Relaxed structures: F-43m AgI(110) on P42/mnm SnO2(100)

1 cell of AgI(110) on 2 of SnO2(100), with [1-10] along [010]; the film is strained by +3.2% and −1.6% in the plane and −0.6% along its normal. The learned potential PET-MAD placed the film on the substrate, for up to three pairs of terminations. DFT then relaxed up to 6 Å on each side of the interface, with the rest of the substrate held and the rest of the film rigid, and the same atoms of each slab alone.

The interface (8 Ag, 8 I, 32 O and 16 Sn atoms), relaxed in r2SCAN+rVV10:
64
Lattice="0 4.7519 0 -6.4097 0 0 0 0 50.4" pbc="T T F"
O -3.206 1.725 6.816
O -0.001 1.725 6.816
Sn -4.808 2.321 7.85
Sn -1.603 2.321 7.85
O -3.205 3.425 8.709
O 0 3.425 8.709
O -4.809 0.973 9.367
O -1.604 0.973 9.367
Sn -3.206 0.005 10.252
Sn -0.001 0.005 10.252
O -4.809 3.822 11.16
O -1.604 3.822 11.16
O -3.205 1.451 11.711
O 0 1.451 11.711
Sn -4.807 2.376 12.624
Sn -1.602 2.376 12.624
O -3.205 3.3 13.547
O 0 3.3 13.547
O -4.807 0.923 14.076
O -1.602 0.923 14.076
Sn -3.205 0 15
Sn 0 0 15
O -4.807 3.828 15.923
O -1.602 3.828 15.923
O -3.205 1.452 16.452
O 0 1.452 16.452
Sn -4.807 2.376 17.376
Sn -1.602 2.376 17.376
O -3.205 3.3 18.299
O 0 3.3 18.299
O -4.807 0.923 18.828
O -1.602 0.923 18.828
Sn -3.205 0 19.752
Sn 0 0 19.752
O -4.811 3.819 20.659
O -1.599 3.821 20.658
O -3.206 1.431 21.229
O 0 1.44 21.224
Sn -4.815 2.381 22.125
Sn -1.595 2.388 22.121
O -6.407 3.368 23.024
O -3.209 3.357 22.965
O -4.808 1.054 23.689
O -1.603 1.062 23.669
Sn -3.196 4.693 24.46
Sn -0.014 4.722 24.564
O -4.767 3.994 25.496
O -1.646 3.994 25.491
I -0.046 1.64 27.295
Ag -4.996 4.065 27.842
Ag -1.563 1.137 29.582
I -3.103 3.574 29.736
I -6.394 1.327 31.946
Ag -4.858 3.703 31.948
Ag -1.653 1.327 34.236
I -3.19 3.703 34.234
I -6.394 1.327 36.523
Ag -4.858 3.703 36.525
Ag -1.653 1.327 38.814
I -3.19 3.703 38.812
I -6.27 1.213 41.015
Ag -4.676 3.5 41.276
Ag -2.341 1.818 42.221
I -3.117 4.154 43.482

The strained slab of F-43m AgI(110) alone (8 Ag and 8 I atoms), relaxed in r2SCAN+rVV10:
16
Lattice="0 4.7519 0 -6.4097 0 0 0 0 30.24" pbc="T T F"
I -6.396 0.894 7.022
Ag -5.632 3.232 8.289
Ag -1.541 1.562 9.231
I -3.142 3.843 9.47
I -0.049 1.327 11.681
Ag -4.922 3.703 11.683
Ag -1.718 1.327 13.972
I -3.254 3.703 13.97
I -0.049 1.327 16.259
Ag -4.922 3.703 16.261
Ag -1.718 1.327 18.549
I -3.254 3.703 18.547
I -6.334 1.213 20.751
Ag -4.74 3.5 21.012
Ag -2.406 1.818 21.957
I -3.182 4.154 23.218
